Relaxed point defects in ZnAsSr2GaO3 (P4/nmm)

Each is one defect in a periodic cell, named by the atoms that it adds and removes. Nearby atoms may have rearranged, and its site needn't be the most stable one. Unless it was free, the lattice is the bulk crystal's, which may come from another functional.

Ga in place of one O atom (As16Ga17O47Sr32Zn16, charge -1), loosely relaxed in r2SCAN:
128
Lattice="7.8543 7.8543 0 -7.8543 7.8543 0 0 0 16.2728" pbc="T T T"
Zn -4.909 8.836 0
Zn 2.943 8.836 0.015
As -2.9 4.858 1.48
As 0.93 4.968 1.476
As 4.955 4.964 1.478
As -6.866 8.838 1.537
As -2.96 8.837 1.544
As 0.936 8.837 1.532
As 4.942 8.837 1.537
As 0.932 12.708 1.479
Sr 2.94 3.311 2.978
Sr -4.915 6.511 2.981
Sr -0.9 2.955 3.248
Sr 2.942 6.939 3.197
Sr 2.942 10.738 3.197
Sr -0.903 14.717 3.247
Sr -1.067 6.864 3.252
Sr -1.072 10.807 3.254
Ga -4.884 8.846 4.469
O -0.973 0.983 4.806
O -2.898 2.899 4.79
O 2.943 5.095 4.829
O 0.93 6.918 4.796
O 4.959 6.919 4.792
O -0.981 8.836 4.806
O 2.946 8.836 4.834
O 0.932 10.754 4.795
O 2.942 12.585 4.83
O 1.074 3.119 4.853
O -0.981 4.907 4.893
O -3.039 6.694 4.86
O -3.047 10.976 4.857
O -0.984 12.759 4.892
O 1.064 14.555 4.86
Ga -2.945 4.823 5.21
Ga 0.983 4.992 5.208
Ga 4.907 4.992 5.209
Ga 0.962 8.836 5.19
Ga 4.931 8.836 5.184
Ga 0.98 12.679 5.208
Ga 0.867 0.972 5.373
Ga -2.806 8.821 5.402
Sr -1.01 2.959 6.835
Sr 2.941 3.177 6.801
Sr -4.913 6.638 6.803
Sr -0.935 6.841 6.846
Sr 2.949 6.926 6.801
Sr 6.839 6.853 6.836
Sr 2.948 10.745 6.803
Sr -0.94 10.823 6.844
O -2.997 4.789 7.098
O 1.034 5.016 7.098
O 4.858 5.024 7.098
O 1.016 8.834 7.068
O 4.887 8.836 7.063
O 1.033 12.651 7.098
O 0.543 0.977 7.216
O -2.459 8.828 7.234
O -4.907 6.876 9.218
O 2.943 6.91 9.244
O -4.906 10.79 9.217
O 2.944 10.759 9.245
O -1.009 3.014 9.259
O -0.944 6.784 9.264
O -0.947 10.882 9.262
O -1.009 14.653 9.259
Sr 0.966 0.98 9.54
Sr -2.934 4.884 9.529
Sr 0.974 4.927 9.531
Sr 4.919 4.93 9.529
Sr -2.925 8.832 9.546
Sr 0.985 8.835 9.519
Sr 4.906 8.834 9.516
Sr 0.973 12.739 9.531
Ga -0.983 2.954 11.126
Ga -4.908 6.869 11.091
Ga -0.977 6.856 11.13
Ga 2.945 6.878 11.115
Ga -4.908 10.799 11.09
Ga -0.978 10.812 11.128
Ga 2.945 10.792 11.115
Ga -0.983 14.716 11.126
O -0.98 0.98 11.426
O 0.988 2.945 11.442
O -4.908 4.907 11.437
O 2.947 4.908 11.436
O -6.867 6.87 11.441
O -2.948 6.868 11.441
O -4.907 8.834 11.448
O -0.981 8.834 11.421
O -2.948 10.801 11.441
O -0.98 4.904 11.505
O 0.989 6.871 11.462
O 4.903 6.873 11.455
O 2.945 8.835 11.465
O 0.988 10.799 11.462
O 4.903 10.797 11.455
O -0.981 12.765 11.504
Sr -2.959 4.908 13.067
Sr 0.996 4.905 13.068
Sr 4.896 4.908 13.066
Sr -6.86 8.834 13.056
Sr -2.957 8.834 13.057
Sr 0.982 8.835 13.06
Sr 4.907 8.835 13.058
Sr 0.995 12.765 13.068
As -0.981 2.934 14.618
As -0.99 6.882 14.612
As 6.874 6.884 14.617
As -0.989 10.79 14.614
As 2.945 2.948 14.671
As -4.908 6.87 14.671
As 2.944 6.894 14.66
As 2.943 10.778 14.662
Zn -0.932 0.982 16.236
Zn 0.972 2.939 16.221
Zn -0.984 4.91 16.156
Zn 2.944 4.942 16.223
Zn -2.937 6.883 16.225
Zn 0.949 6.92 16.194
Zn 4.934 6.918 16.2
Zn -1.049 8.836 16.233
Zn -2.937 10.792 16.225
Zn 0.949 10.754 16.198
Zn 4.933 10.757 16.203
Zn 2.944 12.733 16.225
Zn -0.982 12.764 16.156
Zn 0.972 14.735 16.221

Ga in place of one As atom (As15Ga17O48Sr32Zn16, charge -1, atomic moments summing to 0.6 μB), loosely relaxed in r2SCAN:
128
Lattice="7.8543 7.8543 0 -7.8543 7.8543 0 0 0 16.2728" pbc="T T T"
Zn 0.983 2.847 0.017
Zn -6.872 6.971 0.018
Zn -0.978 8.836 0.002
Zn 2.942 8.836 0.002
Zn -4.997 8.836 0.15
Zn -0.892 0.982 0.151
As 0.984 12.78 1.55
As -2.945 4.909 1.556
As 0.984 4.892 1.551
As 4.909 4.909 1.556
As -2.892 8.835 1.579
As 0.982 8.836 1.558
As 4.858 8.837 1.577
Ga 0.983 0.982 1.751
Sr -0.998 2.936 3.223
Sr -4.892 6.884 3.223
Sr -0.988 6.867 3.213
Sr 2.953 6.867 3.212
Sr 6.857 6.883 3.223
Sr -4.892 10.79 3.223
Sr -0.988 10.806 3.213
Sr 2.953 10.806 3.213
O -4.903 4.908 4.846
O -0.988 4.912 4.847
O 2.951 4.912 4.847
O -2.935 6.869 4.849
O 0.982 6.874 4.821
O 4.898 6.868 4.848
O -0.976 8.837 4.829
O 2.94 8.837 4.828
O 0.982 10.8 4.819
O -0.987 12.761 4.846
O 0.982 2.982 4.856
O -4.867 8.837 4.873
O 6.831 8.837 4.871
O -2.935 10.805 4.851
O 4.898 10.806 4.851
O 0.982 14.692 4.858
Ga 0.982 0.983 5.066
Ga -2.945 4.91 5.204
Ga 0.982 4.918 5.188
Ga 4.909 4.91 5.204
Ga -2.929 8.837 5.194
Ga 0.982 8.837 5.174
Ga 4.893 8.837 5.194
Ga 0.982 12.756 5.187
Sr -0.959 2.926 6.757
Sr 2.924 2.926 6.757
Sr -4.924 6.893 6.757
Sr -0.985 6.87 6.778
Sr 2.951 6.87 6.778
Sr 6.889 6.894 6.756
Sr -0.979 10.805 6.777
Sr 2.945 10.805 6.777
O -6.873 8.834 6.994
O 0.983 8.835 7.048
O -2.945 4.908 7.075
O 0.982 4.943 7.064
O -2.909 8.839 7.07
O 4.873 8.839 7.069
O 0.982 12.735 7.064
O -2.944 12.762 7.076
O -0.971 2.932 9.205
O -4.926 6.883 9.206
O -0.969 6.877 9.213
O 2.934 6.877 9.214
O -4.918 10.786 9.206
O -0.976 10.792 9.213
O 2.941 10.792 9.213
O -0.964 14.737 9.205
Sr 0.981 0.985 9.468
Sr -2.946 4.912 9.495
Sr 0.982 4.903 9.495
Sr 4.908 4.911 9.496
Sr -2.944 8.83 9.496
Sr 0.981 8.839 9.489
Sr 4.908 8.829 9.496
Sr 0.982 12.756 9.495
Ga -0.977 2.94 11.083
Ga 2.941 2.94 11.084
Ga -4.913 6.875 11.084
Ga -0.98 6.872 11.087
Ga 2.944 6.872 11.087
Ga 6.877 6.875 11.083
Ga -0.979 10.797 11.087
Ga 2.943 10.797 11.087
O -0.981 0.98 11.431
O -2.945 2.944 11.413
O 0.982 2.945 11.432
O -4.909 4.908 11.421
O -0.981 4.907 11.42
O 2.946 4.907 11.422
O -6.872 6.871 11.43
O -2.945 6.871 11.417
O 0.982 6.87 11.434
O 4.909 6.871 11.417
O -4.909 8.835 11.431
O -0.983 8.835 11.435
O 2.947 8.835 11.435
O -2.945 10.798 11.414
O 0.982 10.8 11.436
O -0.981 12.762 11.42
Sr -2.945 4.907 13.047
Sr -2.945 12.761 13.047
Sr 0.982 0.981 13.068
Sr 0.982 4.896 13.062
Sr -2.959 8.836 13.058
Sr 0.982 8.835 13.051
Sr 4.922 8.836 13.058
Sr 0.982 12.774 13.061
As -0.99 2.941 14.679
As -4.901 6.874 14.678
As -0.987 6.878 14.67
As 2.95 6.877 14.671
As 6.865 6.876 14.679
As -4.901 10.797 14.677
As -0.987 10.792 14.67
As 2.949 10.793 14.67
Zn 0.981 6.87 16.224
Zn 0.981 10.801 16.224
Zn -4.91 4.914 16.251
Zn -0.979 4.903 16.251
Zn 2.944 4.903 16.251
Zn -2.957 6.892 16.256
Zn 4.921 6.893 16.256
Zn -2.957 10.779 16.256
Zn 4.921 10.78 16.256
Zn -0.979 12.769 16.251

Ga in place of one Sr atom (As16Ga17O48Sr31Zn16, charge +1), loosely relaxed in r2SCAN:
128
Lattice="7.8543 7.8543 0 -7.8543 7.8543 0 0 0 16.2728" pbc="T T T"
Zn -0.983 8.827 0.004
Zn 2.947 8.824 0.005
Zn 0.982 10.801 -0.001
As -2.916 4.866 1.534
As 0.982 4.898 1.546
As -2.976 12.717 1.526
As 0.984 0.985 1.552
As -2.945 8.83 1.553
As 0.984 8.83 1.553
As 4.905 8.831 1.553
As 0.982 12.752 1.562
Sr -0.983 2.944 3.204
Sr 2.946 2.946 3.204
Sr -4.908 6.87 3.194
Sr -0.987 6.864 3.204
Sr 2.95 6.862 3.203
Sr 6.871 6.871 3.194
Sr -0.989 10.8 3.201
Sr 2.951 10.8 3.201
O -2.946 2.946 4.84
O 0.981 2.951 4.822
O -4.91 4.911 4.825
O -0.986 4.906 4.841
O 2.948 4.906 4.843
O -6.873 6.875 4.821
O -2.95 6.872 4.821
O 0.981 6.867 4.818
O 4.912 6.871 4.819
O -4.907 8.838 4.823
O -0.984 8.832 4.825
O 2.945 8.831 4.824
O 6.87 8.837 4.825
O -2.947 10.802 4.84
O 0.981 10.797 4.823
O -0.982 12.766 4.823
Ga 0.982 0.985 5.155
Ga -2.949 4.911 5.175
Ga 0.981 4.91 5.176
Ga 4.912 4.912 5.176
Ga -2.945 8.836 5.168
Ga 0.981 8.834 5.168
Ga 4.907 8.835 5.168
Ga 0.981 12.764 5.161
Sr 2.949 2.948 6.761
Sr -0.984 2.95 6.761
Sr -4.911 6.88 6.759
Sr -0.985 6.873 6.756
Sr 2.949 6.876 6.757
Sr 6.876 6.877 6.759
Sr -0.972 10.801 6.757
Sr 2.936 10.797 6.757
O 0.982 0.99 7.025
O -2.946 8.83 7.048
O 0.98 8.826 7.046
O 4.91 8.828 7.048
O 0.981 12.77 7.042
O -2.964 4.919 7.056
O 0.981 4.91 7.054
O -2.928 12.776 7.056
O -0.971 2.914 9.24
O -1.001 6.868 9.215
O 2.964 6.868 9.216
O -4.917 10.774 9.238
O -0.976 10.809 9.227
O 2.939 10.809 9.226
O -4.986 6.935 9.256
O -0.902 14.796 9.256
Sr 0.984 0.996 9.375
Sr -2.964 4.926 9.49
Sr 0.981 4.94 9.476
Sr -2.914 8.841 9.473
Sr 0.982 8.837 9.49
Sr 4.874 8.841 9.473
Sr 0.979 12.729 9.472
Sr -2.922 12.783 9.489
Ga -1.018 2.978 11.107
Ga -4.912 6.874 11.129
Ga -0.981 6.881 11.09
Ga 2.945 6.883 11.092
Ga -4.869 10.836 11.104
Ga -0.965 10.794 11.106
Ga 2.93 10.793 11.105
Ga -0.975 14.732 11.129
O -0.984 4.907 11.436
O 2.95 4.911 11.436
O -2.974 6.904 11.43
O 0.982 6.863 11.415
O 4.94 6.908 11.429
O -0.983 8.828 11.435
O 2.946 8.828 11.437
O -2.934 10.79 11.437
O 4.9 10.786 11.436
O -0.935 12.789 11.435
O 2.901 12.786 11.434
O 0.985 2.869 11.501
O 0.982 10.797 11.453
O -0.844 1.023 11.581
O -6.869 7.069 11.638
O -5.038 8.877 11.572
Ga 0.99 1.097 12.432
Sr -2.961 4.908 13.072
Sr 0.98 4.91 13.071
Sr -2.954 8.828 13.09
Sr 0.981 8.821 13.053
Sr 4.919 8.829 13.092
Sr -2.93 12.764 13.071
Sr 0.983 12.792 13.11
As -0.917 2.873 14.619
As -4.982 10.718 14.605
As -0.982 6.848 14.683
As 2.94 6.843 14.683
As -4.909 6.875 14.71
As 6.871 6.879 14.707
As -0.977 10.774 14.681
As 2.937 10.769 14.683
Zn -0.965 4.875 16.243
Zn 2.924 4.872 16.241
Zn -6.874 6.875 16.242
Zn -2.978 10.759 16.201
Zn 4.939 10.765 16.206
Zn 0.983 2.938 16.259
Zn -2.946 6.86 16.266
Zn 0.98 6.875 16.251
Zn 4.909 6.861 16.263
Zn -4.921 8.82 16.263
Zn 6.884 8.823 16.262
Zn -0.982 12.758 16.263
Zn 2.946 12.756 16.265

Ga in place of one Sr atom (As16Ga17O48Sr31Zn16, charge -1), loosely relaxed in r2SCAN:
128
Lattice="7.8543 7.8543 0 -7.8543 7.8543 0 0 0 16.2728" pbc="T T T"
Zn -4.895 4.913 0.009
Zn -0.996 4.905 0.011
Zn 2.959 4.905 0.01
Zn -0.996 12.766 0.011
As -2.947 4.91 1.62
As 0.984 4.916 1.576
As 4.907 4.909 1.62
As -6.87 8.836 1.578
As -2.939 8.837 1.578
As 0.982 8.836 1.583
As 4.903 8.837 1.579
As 0.984 12.757 1.576
Sr -0.977 2.941 3.2
Sr 2.941 2.941 3.2
Sr -4.913 6.879 3.2
Sr -0.981 6.875 3.205
Sr 2.944 6.875 3.204
Sr 6.877 6.879 3.2
Sr -0.981 10.799 3.205
Sr 2.944 10.799 3.205
O -0.981 0.983 4.832
O -2.945 2.944 4.824
O 0.981 2.947 4.828
O -0.981 4.91 4.827
O 2.943 4.911 4.828
O -6.873 6.873 4.828
O -2.946 6.875 4.825
O 0.981 6.876 4.828
O 4.909 6.876 4.824
O -4.91 8.837 4.83
O -0.981 8.837 4.832
O 2.944 8.837 4.832
O -2.946 10.799 4.825
O 0.981 10.798 4.828
O -0.981 12.764 4.827
O 2.943 12.763 4.829
Ga 0.982 0.983 5.176
Ga -2.946 4.91 5.162
Ga 0.981 4.911 5.167
Ga 4.909 4.91 5.162
Ga -2.946 8.837 5.168
Ga 0.981 8.837 5.176
Ga 4.909 8.837 5.168
Ga 0.981 12.763 5.168
Sr -0.984 2.951 6.758
Sr 2.949 2.951 6.757
Sr -4.906 6.87 6.757
Sr -0.983 6.873 6.772
Sr 2.947 6.874 6.772
Sr 6.871 6.87 6.758
Sr -0.983 10.802 6.772
Sr 2.947 10.801 6.772
O -2.944 4.909 7.038
O 0.98 4.918 7.043
O 4.91 4.911 7.038
O -2.943 8.837 7.044
O 4.902 8.837 7.044
O 0.979 12.757 7.043
O 0.983 0.983 7.051
O 0.982 8.837 7.052
O -1.014 2.977 9.182
O 2.978 2.985 9.181
O -4.878 6.831 9.18
O -0.977 6.878 9.224
O 2.941 6.875 9.224
O -0.978 10.792 9.224
O 2.941 10.795 9.224
O -1.013 14.693 9.182
Sr 0.981 0.981 9.503
Sr -2.945 4.908 9.49
Sr 0.981 4.919 9.49
Sr -2.934 8.834 9.491
Sr 0.983 8.835 9.5
Sr 4.898 8.835 9.491
Sr -2.944 12.762 9.49
Sr 0.981 12.75 9.49
Ga -0.98 2.944 11.058
Ga 2.945 2.944 11.056
Ga -4.91 6.871 11.055
Ga -0.983 6.871 11.104
Ga 2.947 6.871 11.104
Ga -0.983 10.799 11.103
Ga 2.947 10.799 11.104
Ga -0.98 14.726 11.057
O -0.982 0.981 11.344
O 0.982 2.941 11.344
O -6.872 6.874 11.344
O -4.906 8.835 11.336
O -2.941 2.945 11.437
O -4.911 4.91 11.442
O -0.979 4.905 11.442
O 2.944 4.905 11.442
O -2.949 6.87 11.437
O 0.982 6.87 11.449
O 4.913 6.871 11.437
O -2.949 10.8 11.437
O 0.982 10.8 11.448
O -0.979 12.765 11.442
O -0.985 8.835 11.451
O 2.95 8.835 11.452
Ga -6.872 8.835 12.865
Sr -2.946 4.908 13.067
Sr 0.982 4.851 13.06
Sr 4.908 4.908 13.067
Sr -3.002 8.835 13.057
Sr 0.981 8.835 13.071
Sr 4.964 8.835 13.058
Sr 0.982 12.818 13.059
As -0.991 2.961 14.704
As 2.952 2.963 14.703
As -4.903 6.854 14.703
As -0.98 6.867 14.69
As 2.943 6.866 14.691
As -0.98 10.804 14.691
As 2.944 10.805 14.69
As -0.99 14.709 14.704
Zn -0.975 0.982 16.25
Zn 0.982 2.941 16.236
Zn -6.872 6.877 16.236
Zn -4.914 8.836 16.248
Zn -2.944 2.96 16.269
Zn -2.948 6.858 16.268
Zn 0.981 6.87 16.26
Zn 4.911 6.858 16.269
Zn -0.982 8.836 16.271
Zn 2.946 8.836 16.271
Zn -2.948 10.815 16.268
Zn 0.982 10.802 16.26

Ga in place of one Zn atom (As16Ga17O48Sr32Zn15, charge +1), loosely relaxed in r2SCAN:
128
Lattice="7.8543 7.8543 0 -7.8543 7.8543 0 0 0 16.2728" pbc="T T T"
Zn -0.982 4.908 0.003
Ga -4.909 8.836 0.011
Zn 2.946 8.837 0.005
Zn -0.979 12.762 0.002
Zn -4.908 4.91 0.052
Zn 2.945 4.908 0.052
As -6.836 8.83 1.538
As -2.987 8.838 1.541
As -2.938 4.909 1.595
As 0.972 4.914 1.593
As 0.961 8.839 1.567
As 4.93 8.838 1.566
As -2.933 12.763 1.593
As 0.976 12.764 1.595
Sr -0.981 2.943 3.235
Sr 2.943 2.954 3.247
Sr -4.908 6.865 3.244
Sr -0.979 6.874 3.235
Sr 2.946 6.882 3.228
Sr 6.868 6.875 3.234
Sr -0.98 10.798 3.235
Sr 2.945 10.786 3.228
O -0.978 0.981 4.831
O -2.945 2.945 4.829
O 0.981 2.944 4.831
O -0.982 4.909 4.833
O 2.945 4.913 4.831
O -6.873 6.874 4.827
O -2.946 6.875 4.829
O 0.98 6.873 4.829
O 4.909 6.873 4.832
O -4.909 8.835 4.828
O -0.987 8.836 4.83
O 2.945 8.835 4.834
O -2.946 10.798 4.828
O 0.981 10.799 4.831
O -0.982 12.764 4.832
O 2.945 12.76 4.83
Ga 0.983 0.982 5.194
Ga -2.945 4.909 5.187
Ga 0.981 4.91 5.187
Ga 4.908 4.91 5.187
Ga -2.948 8.837 5.194
Ga 0.98 8.836 5.186
Ga 4.909 8.837 5.185
Ga 0.981 12.763 5.187
Sr 2.947 2.949 6.776
Sr -0.984 2.95 6.779
Sr -4.912 6.871 6.777
Sr -0.978 6.869 6.779
Sr 2.943 6.873 6.779
Sr -0.982 10.805 6.779
Sr 2.948 10.799 6.778
Sr -0.98 14.723 6.78
O 0.981 0.982 7.061
O -2.948 4.913 7.056
O 0.981 4.907 7.056
O 4.908 4.909 7.056
O -2.945 8.836 7.062
O 0.977 8.838 7.056
O 4.913 8.834 7.055
O 0.984 12.764 7.056
O -0.981 2.942 9.215
O -4.908 6.871 9.208
O -0.984 6.872 9.214
O 2.946 6.864 9.217
O 6.872 6.871 9.215
O -4.91 10.797 9.208
O -0.981 10.797 9.214
O 2.945 10.804 9.216
Sr 0.978 0.979 9.491
Sr -2.946 4.905 9.491
Sr 0.98 4.909 9.489
Sr -2.943 8.835 9.494
Sr 0.985 8.833 9.495
Sr 4.904 8.834 9.494
Sr -2.946 12.761 9.49
Sr 0.981 12.761 9.49
Ga -0.984 2.944 11.084
Ga -4.909 6.873 11.075
Ga -0.98 6.871 11.084
Ga 2.945 6.868 11.086
Ga 6.87 6.871 11.084
Ga -4.909 10.795 11.074
Ga -0.98 10.798 11.083
Ga 2.945 10.8 11.085
O -2.947 2.946 11.439
O 0.983 2.943 11.437
O -4.909 4.914 11.449
O -0.981 4.907 11.437
O 2.945 4.9 11.448
O -6.872 6.873 11.438
O -2.946 6.872 11.438
O 0.983 6.868 11.439
O 4.907 6.869 11.439
O -4.91 8.834 11.445
O -0.976 8.834 11.44
O 2.945 8.834 11.442
O 6.867 8.834 11.439
O -2.946 10.797 11.438
O 0.983 10.8 11.439
O -0.982 12.761 11.437
Sr 0.967 0.982 13.027
Sr -2.94 4.907 13.037
Sr 0.978 4.906 13.038
Sr -2.931 8.836 13.026
Sr 0.988 8.834 13.045
Sr 4.902 8.834 13.045
Sr -2.942 12.761 13.037
Sr 0.976 12.762 13.038
As -0.983 2.949 14.677
As 2.945 6.85 14.704
As -4.91 6.91 14.735
As -0.984 6.866 14.677
As -4.91 10.759 14.735
As -0.981 10.802 14.677
As 2.946 10.822 14.703
As -0.979 14.722 14.679
Zn -0.979 0.982 16.238
Zn -0.986 8.836 16.238
Zn -2.942 2.948 16.264
Zn 0.933 2.993 16.265
Zn -2.899 6.825 16.265
Zn 0.977 6.872 16.264
Zn 4.913 6.871 16.265
Zn -2.898 10.847 16.263
Zn 0.979 10.802 16.264
Zn 0.936 14.677 16.264
